Relaxed crystal structures

CaSmMgNbO6 (Pc), relaxed in r2SCAN:
{"group": "Pc", "cell": {"a": 5.442, "b": 5.654, "c": 9.481, "beta": 124.74}, "sites": [["Ca", "2a", 0, 0.1989, 0], ["Sm", "2a", 0.4689, 0.3117, 0.4967], ["Mg", "2a", 0.2351, 0.2463, 0.749], ["Nb", "2a", 0.7356, 0.2432, 0.2484], ["O", "2a", 0.086, 0.0566, 0.3011], ["O", "2a", 0.3986, 0.4467, 0.2018], ["O", "2a", 0.4934, 0.0471, 0.6943], ["O", "2a", 0.5874, 0.2829, 0.0049], ["O", "2a", 0.8771, 0.2146, 0.4938], ["O", "2a", 0.9877, 0.4649, 0.8032]]}
